Relaxed surfaces of Ir3Re (P63/mmc)

Miller indices refer to the conventional cell with roughly a = 5.5 Å, c = 4.4 Å. A slab's termination, or an adsorbate's site, needn't be the most stable one. Unless it was free, the lattice is the bulk crystal's, which may come from another functional.

A (0001) slab (12 Ir and 4 Re atoms), relaxed in r2SCAN:
16
Lattice="5.4904 0 0 -2.7452 4.7548 0 0 0 21.0699" pbc="T T F"
Ir 0 1.64 7.305
Re 2.745 1.585 7.327
Ir -1.325 3.935 7.305
Ir 1.325 3.935 7.305
Ir 1.366 0.788 9.45
Ir 4.125 0.788 9.45
Re 0 3.17 9.41
Ir 2.745 3.178 9.45
Ir 0 1.577 11.62
Ir -1.38 3.966 11.62
Ir 1.38 3.966 11.62
Re 2.745 1.585 11.66
Re 0 3.17 13.743
Ir 1.42 0.82 13.765
Ir 4.07 0.82 13.765
Ir 2.745 3.115 13.765

A (0001) slab with H2O added as an adsorbate (2 H, 36 Ir, 1 O and 12 Re atoms), relaxed in r2SCAN with the first 24 atoms held:
51
Lattice="0 9.5096 0 -8.2356 4.7548 0 0 0 21.0699" pbc="T T F"
Re -2.745 1.585 6.077
Ir 0 1.64 6.055
Ir -6.816 3.935 6.055
Ir -4.165 3.935 6.055
Ir -1.325 3.935 6.055
Re -5.49 6.34 6.077
Re 0 6.34 6.077
Ir -2.745 6.394 6.055
Ir -6.91 8.69 6.055
Ir -4.07 8.69 6.055
Ir -1.42 8.69 6.055
Ir -5.49 11.149 6.055
Ir -1.366 0.788 8.2
Re -5.49 3.17 8.16
Ir -2.745 3.178 8.2
Re 0 3.17 8.16
Ir -6.87 5.543 8.2
Ir -4.111 5.543 8.2
Ir -1.38 5.543 8.2
Ir -5.49 7.933 8.2
Re -2.745 7.925 8.16
Ir 0 7.933 8.2
Ir -6.856 10.298 8.2
Ir -4.125 10.298 8.2
Re -2.747 1.585 10.411
Ir -6.87 3.968 10.382
Ir -4.111 3.968 10.382
Ir -1.379 3.965 10.37
Ir -8.233 6.333 10.372
Re -5.49 6.338 10.411
Ir -2.747 6.332 10.372
Ir -6.857 8.72 10.369
Ir -4.123 8.72 10.369
Ir -1.366 8.72 10.37
Re -8.234 11.095 10.411
Ir -5.49 11.093 10.385
Ir -1.414 0.817 12.515
Ir -2.731 3.108 12.511
Re 0 3.171 12.503
Ir -6.818 5.592 12.511
Ir -4.163 5.592 12.512
Ir -1.331 5.571 12.515
Ir -5.491 7.876 12.514
Re -2.745 7.925 12.503
Ir -0.016 7.863 12.512
Ir -6.926 10.31 12.513
Ir -4.054 10.31 12.512
Re -5.49 3.178 12.561
O -5.494 12.589 14.794
H -6.268 12.043 14.999
H -4.717 12.048 15.003

A (0001) slab with H2O added as an adsorbate (2 H, 36 Ir, 1 O and 12 Re atoms), relaxed in r2SCAN with the first 24 atoms held:
51
Lattice="0 9.5096 0 -8.2356 4.7548 0 0 0 21.0699" pbc="T T F"
Re -2.745 1.585 6.077
Ir 0 1.64 6.055
Ir -6.816 3.935 6.055
Ir -4.165 3.935 6.055
Ir -1.325 3.935 6.055
Re -5.49 6.34 6.077
Re 0 6.34 6.077
Ir -2.745 6.394 6.055
Ir -6.91 8.69 6.055
Ir -4.07 8.69 6.055
Ir -1.42 8.69 6.055
Ir -5.49 11.149 6.055
Ir -1.366 0.788 8.2
Re -5.49 3.17 8.16
Ir -2.745 3.178 8.2
Re 0 3.17 8.16
Ir -6.87 5.543 8.2
Ir -4.111 5.543 8.2
Ir -1.38 5.543 8.2
Ir -5.49 7.933 8.2
Re -2.745 7.925 8.16
Ir 0 7.933 8.2
Ir -6.856 10.298 8.2
Ir -4.125 10.298 8.2
Re -2.746 1.585 10.415
Ir -6.868 3.971 10.395
Ir -4.117 3.966 10.37
Ir -1.371 3.964 10.368
Ir -8.232 6.331 10.398
Re -5.489 6.341 10.424
Ir -2.75 6.341 10.367
Re -0.001 6.34 10.415
Ir -6.859 8.717 10.375
Ir -4.121 8.715 10.369
Ir -1.371 8.716 10.374
Ir -5.491 11.094 10.364
Ir -2.75 3.116 12.517
Re -0.017 3.194 12.501
Ir -4.16 5.562 12.521
Ir -1.333 5.576 12.517
Ir -5.488 7.882 12.519
Re -2.747 7.921 12.507
Ir 0.001 7.862 12.52
Ir -6.916 10.323 12.518
Ir -4.078 10.33 12.517
Ir -1.435 10.332 12.516
Re -5.475 12.65 12.499
Ir -6.85 5.579 12.553
O -6.837 5.558 14.867
H -5.909 5.798 15.015
H -6.902 4.619 15.092

A (0001) slab with NH3 added as an adsorbate (3 H, 36 Ir, 1 N and 12 Re atoms), relaxed in r2SCAN with the first 24 atoms held:
52
Lattice="0 9.5096 0 -8.2356 4.7548 0 0 0 21.0699" pbc="T T F"
Re -2.745 1.585 6.077
Ir 0 1.64 6.055
Ir -6.816 3.935 6.055
Ir -4.165 3.935 6.055
Ir -1.325 3.935 6.055
Re -5.49 6.34 6.077
Re 0 6.34 6.077
Ir -2.745 6.394 6.055
Ir -6.91 8.69 6.055
Ir -4.07 8.69 6.055
Ir -1.42 8.69 6.055
Ir -5.49 11.149 6.055
Ir -1.366 0.788 8.2
Re -5.49 3.17 8.16
Ir -2.745 3.178 8.2
Re 0 3.17 8.16
Ir -6.87 5.543 8.2
Ir -4.111 5.543 8.2
Ir -1.38 5.543 8.2
Ir -5.49 7.933 8.2
Re -2.745 7.925 8.16
Ir 0 7.933 8.2
Ir -6.856 10.298 8.2
Ir -4.125 10.298 8.2
Re -2.747 1.586 10.409
Ir -6.869 3.966 10.379
Ir -4.111 3.966 10.379
Ir -1.38 3.965 10.371
Ir -8.234 6.331 10.371
Re -5.49 6.338 10.409
Ir -2.747 6.332 10.371
Ir -6.857 8.722 10.371
Ir -4.124 8.722 10.371
Ir -1.365 8.72 10.371
Re -8.234 11.096 10.409
Ir -5.49 11.087 10.379
Ir -1.413 0.816 12.514
Ir -2.724 3.11 12.51
Re 0 3.17 12.502
Ir -6.822 5.596 12.51
Ir -4.159 5.596 12.51
Ir -1.332 5.571 12.513
Ir -5.49 7.878 12.513
Re -2.745 7.925 12.502
Ir -0.021 7.864 12.51
Ir -6.926 10.314 12.51
Ir -4.055 10.314 12.51
Re -5.49 3.17 12.586
N -5.493 3.172 14.789
H -6.319 3.648 15.135
H -4.669 3.648 15.136
H -5.494 11.729 15.136

A (0001) slab with NH3 added as an adsorbate (3 H, 36 Ir, 1 N and 12 Re atoms), relaxed in r2SCAN with the first 24 atoms held:
52
Lattice="0 9.5096 0 -8.2356 4.7548 0 0 0 21.0699" pbc="T T F"
Re -2.745 1.585 6.077
Ir 0 1.64 6.055
Ir -6.816 3.935 6.055
Ir -4.165 3.935 6.055
Ir -1.325 3.935 6.055
Re -5.49 6.34 6.077
Re 0 6.34 6.077
Ir -2.745 6.394 6.055
Ir -6.91 8.69 6.055
Ir -4.07 8.69 6.055
Ir -1.42 8.69 6.055
Ir -5.49 11.149 6.055
Ir -1.366 0.788 8.2
Re -5.49 3.17 8.16
Ir -2.745 3.178 8.2
Re 0 3.17 8.16
Ir -6.87 5.543 8.2
Ir -4.111 5.543 8.2
Ir -1.38 5.543 8.2
Ir -5.49 7.933 8.2
Re -2.745 7.925 8.16
Ir 0 7.933 8.2
Ir -6.856 10.298 8.2
Ir -4.125 10.298 8.2
Re -2.744 1.586 10.424
Ir -0.003 1.582 10.368
Ir -6.858 3.96 10.366
Ir -4.114 3.962 10.372
Ir -1.377 3.962 10.369
Re -5.491 6.34 10.415
Ir -2.745 6.344 10.366
Re 0 6.339 10.415
Ir -6.862 8.717 10.372
Ir -4.118 8.727 10.4
Ir -1.371 8.72 10.371
Ir -5.482 11.09 10.399
Ir -2.744 3.134 12.517
Re -5.509 3.202 12.498
Re -0.001 3.169 12.505
Ir -6.823 5.573 12.517
Ir -4.17 5.567 12.518
Ir -1.332 5.571 12.517
Ir -5.494 7.856 12.518
Re -2.726 7.893 12.499
Ir -0.006 7.87 12.518
Ir -6.925 10.331 12.518
Ir -1.405 10.319 12.516
Ir -4.115 10.305 12.587
N -4.083 10.317 14.755
H -4.18 9.372 15.114
H -3.192 10.702 15.054
H -4.836 10.888 15.124
